Relaxed structures from a DFT study of interstitial O in a stack of monoclinic ZrO2(010) between TiN(001) electrodes with 5.5 more O per nm²

They can include metastable forms and reference structures, such as a clean host or a free molecule. Learned potentials proposed many of the starting structures, and made any amorphous part.

A periodic cell (N60O125Ti60Zr56), relaxed in r2SCAN:
301
Lattice="10.6607 0 0 3.6445 10.1684 0 0.5174 -0.2549 30.6042" pbc="T T T"
Ti 5.839 7.703 0.013
N 11.252 2.255 0.122
N 11.962 6.4 0.146
Ti 9.876 6.654 0.062
N 6.126 9.847 0.115
N 8.938 0.417 0.203
N 4.843 1.312 0.155
N 7.217 3.034 0.164
N 3.058 3.892 0.201
N 5.414 5.624 0.197
N 7.849 7.238 0.235
N 3.685 8.137 0.2
N 10.232 8.943 0.232
N 9.573 4.695 0.255
Ti 11.329 2.152 2.141
N 0.368 0.082 2.227
Ti 8.981 0.496 2.203
N 6.887 0.92 2.202
Ti 4.802 1.347 2.185
N 2.74 1.762 2.203
N 9.266 2.589 2.203
Ti 7.21 3.019 2.222
N 5.123 3.466 2.177
Ti 3.043 3.832 2.228
N 11.66 4.289 2.176
N 7.504 5.141 2.228
N 3.372 6.022 2.191
N 9.907 6.819 2.219
N 5.766 7.72 2.2
Ti 3.691 8.19 2.219
N 12.284 8.537 2.201
N 8.153 9.387 2.17
Ti 6.061 9.884 2.18
Ti 9.587 4.669 2.26
Ti 5.426 5.581 2.263
Ti 11.978 6.414 2.252
Ti 7.84 7.25 2.276
Ti 10.233 8.979 2.268
Ti 6.889 0.919 4.349
N 4.812 1.338 4.32
Ti 2.743 1.751 4.335
N 11.343 2.181 4.323
Ti 9.281 2.594 4.344
N 7.205 3.031 4.329
Ti 5.122 3.451 4.331
N 3.061 3.877 4.332
Ti 11.67 4.274 4.309
Ti 7.511 5.138 4.349
N 5.443 5.588 4.341
Ti 3.374 6.009 4.311
N 11.971 6.412 4.337
Ti 9.902 6.828 4.347
Ti 5.755 7.722 4.322
N 3.689 8.133 4.349
N 10.212 8.961 4.348
Ti 8.143 9.4 4.291
N 6.072 9.823 4.324
Ti 0.355 0.091 4.376
N 8.954 0.497 4.351
N 9.591 4.708 4.352
N 7.829 7.269 4.358
Ti 12.285 8.554 4.36
Ti 4.802 1.303 6.447
N 2.754 1.758 6.449
Ti 7.232 3.022 6.427
Ti 3.051 3.882 6.45
Ti 9.602 4.674 6.445
Ti 5.43 5.618 6.428
Ti 11.992 6.392 6.428
Ti 7.812 7.305 6.44
Ti 10.179 8.982 6.439
N 8.133 9.391 6.449
N 0.338 0.079 6.51
Ti 8.947 0.537 6.467
N 6.884 0.918 6.487
Ti 11.347 2.2 6.492
N 9.283 2.6 6.486
N 5.144 3.462 6.451
N 11.667 4.295 6.498
N 7.521 5.153 6.464
N 3.375 6.009 6.488
N 9.896 6.827 6.489
N 5.748 7.713 6.49
Ti 3.693 8.11 6.454
N 12.275 8.555 6.498
Ti 6.079 9.819 6.487
N 4.859 1.415 8.414
N 3.126 3.85 8.436
N 5.474 5.568 8.423
N 11.959 6.469 8.421
N 5.959 9.831 8.439
N 11.389 2.165 8.475
N 7.222 3.029 8.514
N 9.571 4.684 8.469
N 7.854 7.273 8.514
N 10.179 8.944 8.476
N 8.92 0.553 8.6
Ti 5.157 3.476 8.58
N 3.664 8.113 8.581
Ti 0.311 0.149 8.743
Ti 6.889 0.969 8.691
Ti 7.464 5.165 8.727
Ti 9.932 6.729 8.652
Ti 12.243 8.5 8.684
Ti 5.708 7.747 8.799
Ti 3.341 5.999 8.913
Ti 2.892 1.63 9.024
Ti 11.756 4.246 8.966
Ti 9.314 2.697 9.059
Ti 8.275 9.191 9.072
O 3.708 0.388 10.281
O 2.086 5.166 10.332
O 5.091 3.395 10.528
O 10.658 3.564 10.477
O 7.464 5.066 10.547
O 10.138 6.262 10.513
O 6.093 8.125 10.525
O 10.728 0.547 10.631
O 6.786 0.827 10.601
O 4.326 6.116 10.57
O 12.004 8.595 10.571
O 2.461 2.508 10.659
O 8.915 8.62 10.766
O 8.549 2.526 10.944
Zr 8.776 0.291 11.504
Zr 3.535 4.418 11.545
Zr 9.133 4.658 11.568
Zr 6.412 2.52 11.865
Zr 11.538 2.165 11.958
Zr 10.58 7.615 11.977
Zr 7.837 9.815 12.006
Zr 5.235 7.216 12.125
O 4.898 1.315 12.823
O 9.085 6.292 12.838
O 3.648 6.08 12.908
O 10.052 1.105 12.991
O 2.261 3.579 13.046
O 12.044 8.892 13.044
O 2.178 0.955 13.091
O 10.337 3.639 13.101
O 4.987 3.715 13.119
O 7.67 3.72 13.101
O 4.152 8.596 13.125
O 7.472 1.129 13.153
O 6.734 8.597 13.165
O 11.624 6.345 13.297
O 9.39 8.835 13.251
O 6.382 6.176 13.404
Zr 3.582 2.31 14.148
Zr 13.302 7.417 14.067
Zr 8.922 2.347 14.187
Zr 8.033 7.313 14.237
Zr 6.227 4.546 14.627
Zr 11.567 4.647 14.568
Zr 5.346 9.631 14.563
Zr 10.738 9.715 14.644
O 3.446 0.577 15.272
O 2.544 5.707 15.306
O 8.725 0.659 15.397
O 7.91 5.661 15.406
O 2.129 3.202 15.644
O 3.907 8.325 15.645
O 4.779 3.204 15.663
O 7.463 3.175 15.734
O 10.143 3.254 15.672
O 6.569 8.299 15.732
O 9.26 8.288 15.729
O 11.909 8.321 15.697
O 0.783 0.635 15.971
O 6.072 0.648 16.008
O 10.594 5.711 16.043
O 5.267 5.675 16.052
Zr 3.526 4.628 16.73
Zr 8.901 4.591 16.816
Zr 8.021 9.687 16.772
Zr 13.376 9.69 16.756
Zr 6.167 2.327 17.232
Zr 11.525 2.317 17.189
Zr 5.31 7.401 17.199
Zr 10.662 7.406 17.227
O 3.527 6.425 17.755
O 4.45 1.241 17.922
O 9.809 1.253 17.912
O 8.95 6.319 17.95
O 2.263 3.666 18.185
O 12.113 8.785 18.246
O 4.931 3.723 18.332
O 7.609 3.716 18.288
O 10.294 3.72 18.348
O 4.099 8.813 18.34
O 6.771 8.788 18.269
O 9.438 8.8 18.338
O 1.793 1.23 18.664
O 7.124 1.241 18.666
O 6.21 6.334 18.707
O 11.618 6.328 18.729
Zr 3.503 2.333 19.377
Zr 8.857 2.313 19.383
Zr 7.982 7.398 19.397
Zr 13.343 7.427 19.364
Zr 6.209 4.602 19.843
Zr 11.561 4.596 19.83
Zr 5.38 9.685 19.832
Zr 10.695 9.691 19.825
O 3.122 5.359 19.963
O 3.463 0.601 20.528
O 8.796 0.606 20.522
O 7.914 5.675 20.533
O 2.131 3.232 20.945
O 4.818 3.168 20.889
O 10.125 3.202 20.872
O 3.935 8.262 20.877
O 9.249 8.29 20.876
O 11.911 8.335 20.921
O 7.466 3.208 20.967
O 6.596 8.295 20.952
O 12.964 5.905 21.057
O 10.499 5.689 21.236
O 0.777 0.592 21.273
O 6.136 0.578 21.298
O 5.336 5.646 21.383
Zr 8.883 4.586 22.002
Zr 8.031 9.674 21.997
Zr 13.37 9.681 21.986
Zr 3.649 4.547 22.072
Zr 6.204 2.305 22.439
Zr 11.511 2.329 22.432
Zr 10.647 7.387 22.412
Zr 5.355 7.389 22.482
O 4.491 1.207 23.155
O 9.799 1.219 23.183
O 8.946 6.303 23.169
O 3.708 6.26 23.269
O 2.315 3.694 23.507
O 10.312 3.712 23.529
O 4.084 8.771 23.523
O 6.767 8.763 23.497
O 9.432 8.768 23.53
O 12.094 8.776 23.464
O 4.98 3.683 23.56
O 7.649 3.694 23.556
O 1.82 1.213 23.81
O 11.653 6.285 23.834
O 7.165 1.244 23.881
O 6.303 6.287 23.942
Zr 3.518 2.279 24.601
Zr 8.892 2.322 24.645
Zr 7.983 7.358 24.617
Zr 13.309 7.361 24.589
Zr 5.304 9.715 25.024
Zr 10.679 9.701 24.975
Zr 6.285 4.563 25.119
Zr 11.599 4.616 25.076
O 3.323 0.601 25.753
O 8.637 0.692 25.885
O 2.595 5.682 25.899
O 7.915 5.715 25.858
O 4.828 3.128 26.087
O 2.184 3.163 26.142
O 10.214 3.275 26.055
O 3.842 8.297 26.054
O 9.204 8.284 26.098
O 11.887 8.376 26.093
O 6.491 8.331 26.193
O 5.871 0.535 26.333
O 11.24 0.669 26.312
O 7.525 3.232 26.315
O 10.56 5.84 26.392
O 5.186 5.604 26.465
Zr 7.897 9.639 27.219
Zr 13.312 9.67 27.245
Zr 3.602 4.42 27.279
Zr 9.084 4.669 27.279
Zr 5.122 7.334 27.529
Zr 6.213 2.105 27.557
Zr 11.561 2.25 27.639
Zr 10.591 7.637 27.596
O 4.433 1.127 28.381
O 4.206 8.923 28.469
O 10.031 3.307 28.586
O 2.059 3.787 28.636
O 12.263 8.378 28.644
O 2.084 0.808 28.671
O 7.439 0.953 28.691
O 10.21 0.975 28.701
O 5.288 3.506 28.711
O 3.9 5.988 28.673
O 9.152 8.782 28.675
O 7.775 4.834 28.775
O 10.153 6.152 28.817
O 6.581 7.613 28.799
Ti 0.761 -0.115 29.965
Ti 3.362 1.232 30.053
Ti 9.801 2.396 30.262
Ti 7.393 0.762 30.488
Ti 12.301 4.011 30.527
Ti 7.964 4.887 30.533
Ti 5.525 3.336 30.579
Ti 3.893 5.893 30.577
Ti 12.683 8.299 30.552
Ti 8.814 9.016 30.594

A periodic cell (N60O125Ti60Zr56), relaxed in r2SCAN:
301
Lattice="10.6607 0 0 3.6445 10.1684 0 0.5174 -0.2549 30.6042" pbc="T T T"
Ti 9.867 6.655 0.036
Ti 5.813 7.685 0.007
N 11.213 2.27 0.13
N 11.945 6.393 0.149
N 6.121 9.837 0.109
N 8.92 0.405 0.195
N 4.831 1.299 0.165
N 7.203 3.033 0.178
N 3.034 3.886 0.202
N 5.394 5.614 0.207
N 7.835 7.235 0.24
N 3.666 8.118 0.209
N 10.215 8.934 0.233
N 9.556 4.693 0.256
Ti 11.307 2.148 2.126
N 0.351 0.075 2.235
Ti 8.962 0.486 2.188
N 6.869 0.912 2.209
Ti 4.787 1.333 2.182
N 2.719 1.755 2.213
N 9.248 2.582 2.222
Ti 7.193 3.011 2.224
N 5.105 3.456 2.188
Ti 3.022 3.829 2.223
N 11.64 4.284 2.191
N 7.487 5.138 2.24
N 3.354 6.009 2.207
Ti 11.962 6.408 2.25
N 9.89 6.815 2.227
N 5.748 7.712 2.212
Ti 3.667 8.179 2.211
N 12.266 8.53 2.214
N 8.134 9.379 2.187
Ti 6.042 9.876 2.167
Ti 9.575 4.664 2.255
Ti 5.404 5.575 2.268
Ti 7.826 7.251 2.279
Ti 10.217 8.97 2.266
N 4.794 1.33 4.325
Ti 2.726 1.738 4.34
N 11.326 2.173 4.328
Ti 9.263 2.583 4.349
N 7.187 3.023 4.336
Ti 5.104 3.445 4.339
N 3.043 3.869 4.334
Ti 11.652 4.263 4.321
N 5.426 5.58 4.346
Ti 3.355 6.004 4.323
N 11.954 6.405 4.339
Ti 5.737 7.716 4.329
Ti 8.125 9.39 4.308
N 6.054 9.814 4.329
Ti 0.338 0.082 4.374
N 8.936 0.487 4.354
Ti 6.87 0.909 4.351
N 9.575 4.701 4.354
Ti 7.497 5.131 4.353
Ti 9.887 6.821 4.353
N 7.812 7.262 4.364
N 3.671 8.125 4.354
Ti 12.268 8.549 4.371
N 10.194 8.954 4.353
N 2.735 1.75 6.449
Ti 7.212 3.014 6.436
Ti 5.415 5.608 6.437
Ti 11.973 6.383 6.437
N 8.114 9.382 6.45
N 0.319 0.071 6.503
Ti 8.927 0.527 6.478
N 6.866 0.909 6.492
Ti 4.787 1.298 6.463
Ti 11.329 2.19 6.508
N 9.266 2.59 6.48
N 5.128 3.456 6.455
Ti 3.037 3.875 6.461
N 11.65 4.285 6.494
Ti 9.587 4.665 6.453
N 7.507 5.143 6.466
N 3.359 6.001 6.489
N 9.882 6.816 6.491
Ti 7.802 7.292 6.453
N 5.733 7.704 6.498
Ti 3.673 8.104 6.465
N 12.257 8.547 6.502
Ti 10.163 8.973 6.453
Ti 6.064 9.809 6.51
N 4.845 1.427 8.422
N 3.11 3.853 8.437
N 5.46 5.561 8.432
N 11.95 6.451 8.433
N 5.922 9.831 8.448
N 11.362 2.154 8.482
N 7.208 3.017 8.521
N 9.563 4.669 8.475
N 7.847 7.245 8.521
N 10.163 8.93 8.486
N 8.901 0.543 8.599
Ti 5.145 3.474 8.608
N 3.646 8.107 8.58
Ti 6.867 0.963 8.725
Ti 9.935 6.696 8.689
Ti 12.224 8.499 8.707
Ti 0.291 0.137 8.783
Ti 7.458 5.154 8.751
Ti 5.676 7.714 8.817
Ti 3.32 5.986 8.936
Ti 2.885 1.607 9.05
Ti 11.756 4.219 9.007
Ti 9.295 2.686 9.092
Ti 8.267 9.138 9.122
O 3.709 0.366 10.287
O 2.092 5.147 10.355
O 5.079 3.411 10.534
O 10.645 3.555 10.492
O 10.144 6.251 10.521
O 6.104 8.119 10.511
O 10.726 0.52 10.633
O 6.759 0.82 10.604
O 2.435 2.494 10.635
O 7.472 5.049 10.553
O 4.307 6.158 10.57
O 12.001 8.59 10.574
O 8.9 8.594 10.773
O 8.544 2.503 10.934
Zr 8.774 0.282 11.547
Zr 3.557 4.452 11.601
Zr 9.136 4.647 11.618
Zr 6.412 2.529 11.897
Zr 11.554 2.161 11.999
Zr 10.611 7.594 12.018
Zr 7.858 9.834 12.039
Zr 5.247 7.243 12.146
O 4.911 1.334 12.84
O 9.113 6.292 12.849
O 3.684 6.081 12.934
O 10.057 1.106 12.989
O 2.282 3.57 13.048
O 12.063 8.89 13.048
O 2.19 0.953 13.088
O 7.482 1.13 13.144
O 10.354 3.634 13.11
O 5.004 3.724 13.118
O 7.687 3.721 13.087
O 4.159 8.603 13.151
O 6.745 8.607 13.156
O 9.415 8.848 13.227
O 11.664 6.341 13.294
O 6.402 6.181 13.375
Zr 13.322 7.425 14.119
Zr 3.594 2.32 14.194
Zr 8.927 2.346 14.233
Zr 8.044 7.329 14.255
Zr 6.225 4.576 14.646
Zr 11.587 4.647 14.605
Zr 5.351 9.639 14.6
Zr 10.751 9.726 14.671
O 3.456 0.579 15.264
O 8.745 0.655 15.411
O 2.556 5.721 15.35
O 7.909 5.661 15.37
O 2.147 3.202 15.672
O 4.79 3.216 15.669
O 7.466 3.183 15.701
O 10.154 3.255 15.67
O 3.921 8.317 15.67
O 6.593 8.296 15.716
O 9.292 8.322 15.688
O 11.94 8.328 15.697
O 0.796 0.648 15.974
O 6.083 0.681 15.982
O 5.25 5.696 16.037
O 10.606 5.715 15.995
Zr 3.549 4.615 16.792
Zr 8.897 4.602 16.82
Zr 8.058 9.699 16.775
Zr 13.4 9.678 16.832
Zr 11.522 2.325 17.227
Zr 5.346 7.417 17.222
Zr 10.725 7.402 17.222
Zr 6.182 2.349 17.263
O 8.963 6.399 17.78
O 4.472 1.244 17.918
O 9.841 1.237 17.944
O 3.598 6.325 17.917
O 2.26 3.721 18.249
O 7.592 3.699 18.236
O 6.812 8.826 18.235
O 4.93 3.715 18.348
O 10.249 3.71 18.312
O 12.184 8.74 18.292
O 4.169 8.797 18.322
O 9.493 8.816 18.314
O 1.825 1.232 18.637
O 7.15 1.206 18.633
O 6.347 6.353 18.603
O 11.58 6.301 18.689
Zr 8.069 7.421 19.322
Zr 3.507 2.334 19.369
Zr 8.816 2.339 19.402
Zr 13.41 7.282 19.494
Zr 5.391 9.69 19.837
Zr 10.752 9.684 19.838
Zr 11.408 4.617 19.877
Zr 6.226 4.754 19.913
O 8.221 5.567 20.153
O 3.463 0.605 20.528
O 8.797 0.602 20.529
O 4.648 5.927 20.627
O 12.919 5.729 20.735
O 7.432 3.144 20.916
O 2.077 3.214 20.891
O 4.76 3.247 20.911
O 10.053 3.222 20.892
O 6.642 8.254 20.874
O 9.297 8.288 20.862
O 3.952 8.37 20.873
O 11.951 8.301 20.962
O 0.774 0.651 21.244
O 6.131 0.599 21.272
O 10.473 5.681 21.352
Zr 3.482 4.584 21.897
O 6.587 5.416 21.913
Zr 8.682 4.708 21.982
Zr 8.053 9.669 21.97
Zr 13.41 9.682 21.981
Zr 5.448 7.11 22.276
Zr 6.165 2.36 22.411
Zr 11.449 2.363 22.407
Zr 10.661 7.396 22.415
O 4.482 1.218 23.123
O 3.689 6.235 23.101
O 9.813 1.216 23.203
O 8.889 6.367 23.191
O 6.795 8.765 23.447
O 2.247 3.717 23.458
O 4.103 8.728 23.495
O 9.455 8.801 23.524
O 12.123 8.788 23.485
O 4.929 3.701 23.576
O 7.61 3.675 23.607
O 10.252 3.737 23.554
O 1.806 1.23 23.786
O 7.164 1.246 23.852
O 11.664 6.308 23.859
O 6.129 6.435 24.186
Zr 3.503 2.308 24.527
Zr 13.377 7.352 24.504
Zr 8.881 2.334 24.607
Zr 7.946 7.398 24.625
Zr 5.328 9.679 24.906
Zr 10.711 9.713 24.928
Zr 11.586 4.609 25.02
Zr 6.245 4.587 25.063
O 3.353 0.612 25.69
O 2.664 5.656 25.836
O 7.937 5.717 25.843
O 8.641 0.708 25.898
O 3.865 8.266 26.028
O 4.806 3.119 26.088
O 2.164 3.164 26.118
O 10.207 3.266 26.063
O 9.215 8.299 26.089
O 11.916 8.367 26.084
O 6.505 8.376 26.23
O 5.903 0.549 26.335
O 11.266 0.627 26.287
O 7.522 3.257 26.332
O 10.587 5.828 26.409
O 5.244 5.533 26.594
Zr 7.91 9.707 27.149
Zr 3.576 4.421 27.234
Zr 9.058 4.666 27.233
Zr 13.334 9.649 27.169
Zr 6.224 2.146 27.509
Zr 5.144 7.324 27.476
Zr 10.592 7.626 27.534
Zr 11.532 2.235 27.564
O 4.412 1.146 28.386
O 4.191 8.892 28.472
O 10.032 3.3 28.581
O 2.041 3.767 28.627
O 12.241 8.389 28.639
O 2.06 0.815 28.675
O 7.408 0.991 28.71
O 10.201 0.957 28.676
O 5.297 3.495 28.739
O 3.847 5.998 28.673
O 9.127 8.782 28.671
O 7.788 4.824 28.784
O 10.149 6.176 28.823
O 6.549 7.548 28.825
Ti 0.749 -0.122 29.905
Ti 3.366 1.229 30.025
Ti 9.784 2.392 30.217
Ti 7.365 0.763 30.48
Ti 12.281 3.995 30.468
Ti 7.958 4.884 30.529
Ti 3.867 5.886 30.526
Ti 12.661 8.303 30.493
Ti 8.796 8.987 30.52
Ti 5.519 3.338 30.561

A periodic cell (N60O125Ti60Zr56), relaxed in r2SCAN:
301
Lattice="10.6607 0 0 3.6445 10.1684 0 0.5174 -0.2549 30.6042" pbc="T T T"
Ti 9.866 6.66 0.037
Ti 5.816 7.694 0.006
N 11.211 2.279 0.132
N 11.948 6.398 0.147
N 6.122 9.846 0.108
N 8.922 0.408 0.196
N 4.837 1.305 0.159
N 7.203 3.037 0.168
N 3.039 3.888 0.201
N 5.397 5.62 0.201
N 7.835 7.24 0.236
N 3.669 8.123 0.207
N 10.218 8.937 0.232
N 9.555 4.699 0.253
Ti 11.308 2.154 2.125
N 0.352 0.08 2.229
Ti 8.962 0.492 2.188
N 6.87 0.916 2.204
Ti 4.789 1.339 2.182
N 2.72 1.76 2.211
N 9.247 2.587 2.215
Ti 7.192 3.016 2.221
N 5.106 3.461 2.183
Ti 3.025 3.831 2.221
N 11.641 4.289 2.187
N 7.487 5.142 2.234
N 3.355 6.014 2.201
Ti 11.962 6.412 2.248
N 9.89 6.819 2.224
N 5.749 7.717 2.207
Ti 3.669 8.182 2.212
N 12.267 8.534 2.209
N 8.136 9.383 2.179
Ti 6.043 9.882 2.166
Ti 9.572 4.671 2.253
Ti 5.407 5.579 2.265
Ti 7.826 7.253 2.276
Ti 10.219 8.973 2.264
Ti 6.868 0.913 4.346
N 4.793 1.334 4.323
Ti 2.726 1.742 4.338
N 11.325 2.177 4.325
Ti 9.261 2.589 4.343
N 7.186 3.027 4.332
Ti 5.104 3.449 4.334
N 3.042 3.873 4.332
Ti 11.651 4.267 4.315
Ti 7.496 5.135 4.35
N 5.425 5.583 4.343
Ti 3.354 6.009 4.318
N 11.953 6.409 4.338
Ti 9.886 6.824 4.35
Ti 5.736 7.72 4.324
Ti 8.123 9.394 4.301
N 6.053 9.818 4.327
Ti 0.337 0.085 4.37
N 8.935 0.491 4.351
N 9.574 4.705 4.352
N 7.811 7.266 4.362
N 3.67 8.129 4.353
Ti 12.267 8.551 4.365
N 10.194 8.957 4.351
N 2.731 1.753 6.447
Ti 7.21 3.016 6.431
Ti 5.414 5.612 6.436
Ti 11.968 6.387 6.44
N 8.112 9.386 6.443
N 0.317 0.075 6.497
Ti 8.926 0.529 6.475
N 6.864 0.911 6.487
Ti 4.785 1.3 6.459
Ti 11.325 2.193 6.508
N 9.264 2.593 6.472
N 5.126 3.458 6.45
Ti 3.034 3.879 6.461
N 11.648 4.287 6.487
Ti 9.586 4.668 6.452
N 7.505 5.146 6.462
N 3.356 6.005 6.485
N 9.879 6.82 6.488
Ti 7.8 7.297 6.454
N 5.73 7.707 6.495
Ti 3.67 8.109 6.465
N 12.254 8.551 6.497
Ti 10.161 8.976 6.452
Ti 6.059 9.81 6.51
N 4.842 1.427 8.417
N 3.107 3.859 8.433
N 5.462 5.559 8.423
N 11.943 6.46 8.431
N 5.916 9.832 8.448
N 11.351 2.155 8.48
N 7.205 3.02 8.518
N 9.562 4.669 8.473
N 7.841 7.251 8.521
N 10.157 8.935 8.487
N 8.896 0.545 8.59
Ti 5.148 3.471 8.612
N 3.641 8.112 8.579
Ti 6.862 0.958 8.731
Ti 9.933 6.693 8.697
Ti 12.218 8.507 8.722
Ti 0.279 0.142 8.798
Ti 7.453 5.157 8.75
Ti 5.671 7.718 8.829
Ti 3.316 5.987 8.933
Ti 2.882 1.602 9.046
Ti 11.756 4.197 9.027
Ti 9.281 2.688 9.101
Ti 8.262 9.143 9.133
O 3.705 0.378 10.29
O 2.083 5.156 10.352
O 5.069 3.401 10.527
O 10.626 3.554 10.505
O 7.461 5.059 10.549
O 4.315 6.154 10.546
O 10.127 6.254 10.521
O 6.106 8.135 10.521
O 10.709 0.522 10.636
O 6.753 0.817 10.6
O 2.402 2.504 10.612
O 11.991 8.597 10.575
O 8.883 8.601 10.783
O 8.521 2.508 10.934
Zr 8.761 0.291 11.579
Zr 3.541 4.444 11.598
Zr 9.115 4.645 11.632
Zr 6.394 2.513 11.908
Zr 11.539 2.158 12.019
Zr 10.58 7.603 12.02
Zr 5.247 7.228 12.146
Zr 7.813 9.826 12.052
O 4.883 1.323 12.835
O 9.081 6.298 12.844
O 3.667 6.08 12.891
O 10.027 1.128 13.004
O 2.253 3.555 13.028
O 12.042 8.895 13.047
O 2.181 0.922 13.067
O 10.324 3.636 13.128
O 4.983 3.715 13.102
O 7.668 3.714 13.092
O 4.149 8.597 13.122
O 7.455 1.128 13.158
O 6.728 8.586 13.181
O 11.619 6.357 13.282
O 9.384 8.848 13.254
O 6.391 6.171 13.391
Zr 13.316 7.421 14.096
Zr 3.556 2.3 14.182
Zr 8.899 2.374 14.296
Zr 8.033 7.323 14.286
Zr 6.208 4.543 14.637
Zr 11.498 4.671 14.617
Zr 5.35 9.594 14.627
Zr 10.748 9.707 14.684
O 2.532 5.661 15.212
O 3.436 0.564 15.275
O 8.713 0.661 15.422
O 7.937 5.637 15.37
O 4.744 3.175 15.637
O 3.944 8.312 15.628
O 2.079 3.199 15.652
O 7.39 3.162 15.716
O 10.067 3.316 15.732
O 9.3 8.276 15.738
O 11.973 8.321 15.683
O 6.608 8.285 15.769
O 0.764 0.668 15.94
O 6.055 0.643 15.994
O 5.204 5.654 15.98
O 10.598 5.758 16.052
Zr 3.483 4.604 16.703
Zr 8.044 9.671 16.782
Zr 13.433 9.663 16.799
Zr 8.806 4.767 16.982
Zr 11.484 2.331 17.22
Zr 6.177 2.31 17.255
Zr 5.358 7.242 17.308
Zr 10.824 7.416 17.286
O 3.375 6.435 17.558
O 4.461 1.231 17.919
O 9.822 1.24 17.932
O 6.968 6.058 17.993
O 2.271 3.709 18.229
O 9.354 6.286 18.192
O 7.617 3.621 18.302
O 4.926 3.749 18.265
O 6.821 8.749 18.314
O 9.496 8.811 18.309
O 12.185 8.792 18.28
O 4.163 8.864 18.287
O 10.286 3.71 18.366
O 1.809 1.231 18.644
O 7.142 1.186 18.654
O 11.78 6.324 18.734
O 5.034 6.586 19.296
Zr 8.09 7.425 19.33
Zr 3.511 2.332 19.367
Zr 8.845 2.315 19.398
Zr 13.57 7.296 19.371
Zr 6.136 4.881 19.672
Zr 11.577 4.62 19.821
Zr 5.414 9.662 19.813
Zr 10.779 9.662 19.828
O 3.484 0.598 20.507
O 2.714 5.62 20.547
O 7.901 5.735 20.487
O 8.799 0.603 20.553
O 4.777 3.205 20.839
O 2.118 3.201 20.929
O 10.109 3.221 20.889
O 4.001 8.337 20.935
O 9.339 8.297 20.858
O 7.475 3.241 20.955
O 6.672 8.296 20.965
O 12.009 8.27 20.952
O 0.793 0.624 21.254
O 6.159 0.593 21.285
O 10.605 5.683 21.278
O 5.447 5.528 21.555
Zr 3.612 4.564 22.019
Zr 8.852 4.609 21.95
Zr 8.068 9.686 21.966
Zr 13.407 9.679 21.972
Zr 6.194 2.371 22.349
Zr 11.502 2.34 22.396
Zr 5.375 7.377 22.417
Zr 10.685 7.408 22.387
O 4.474 1.227 23.113
O 3.606 6.32 23.136
O 8.906 6.341 23.109
O 9.811 1.227 23.191
O 2.302 3.72 23.5
O 7.646 3.746 23.54
O 10.295 3.737 23.529
O 4.102 8.771 23.542
O 6.78 8.779 23.497
O 9.449 8.787 23.521
O 12.107 8.808 23.479
O 4.978 3.674 23.591
O 1.816 1.237 23.817
O 7.152 1.295 23.86
O 11.62 6.321 23.882
O 6.234 6.346 24.024
Zr 3.529 2.29 24.553
Zr 8.887 2.344 24.588
Zr 7.986 7.366 24.577
Zr 13.318 7.376 24.555
Zr 10.697 9.738 24.92
Zr 11.596 4.611 25.032
Zr 5.323 9.717 24.98
Zr 6.273 4.57 25.077
O 3.345 0.616 25.735
O 7.94 5.719 25.832
O 8.646 0.722 25.875
O 2.627 5.68 25.868
O 10.21 3.278 26.049
O 4.817 3.128 26.102
O 2.177 3.171 26.138
O 3.841 8.295 26.055
O 9.205 8.289 26.082
O 11.892 8.402 26.09
O 6.492 8.354 26.216
O 5.892 0.543 26.331
O 11.252 0.656 26.316
O 7.52 3.253 26.317
O 10.58 5.833 26.412
O 5.211 5.585 26.508
Zr 3.584 4.432 27.238
Zr 9.065 4.67 27.239
Zr 7.911 9.662 27.163
Zr 13.311 9.681 27.199
Zr 6.218 2.13 27.52
Zr 5.124 7.338 27.492
Zr 10.588 7.631 27.54
Zr 11.54 2.261 27.591
O 4.422 1.124 28.383
O 4.187 8.92 28.479
O 10.028 3.318 28.578
O 2.046 3.792 28.635
O 12.246 8.385 28.639
O 2.06 0.833 28.681
O 7.421 0.973 28.697
O 10.198 0.983 28.693
O 5.295 3.495 28.731
O 3.875 5.995 28.671
O 9.137 8.777 28.672
O 7.778 4.837 28.773
O 10.145 6.177 28.823
O 6.552 7.58 28.815
Ti 0.748 -0.106 29.924
Ti 3.376 1.231 30.023
Ti 9.783 2.405 30.229
Ti 7.372 0.764 30.479
Ti 12.286 4.007 30.483
Ti 7.954 4.89 30.521
Ti 3.876 5.888 30.542
Ti 12.666 8.301 30.502
Ti 8.8 8.996 30.538
Ti 5.522 3.338 30.565
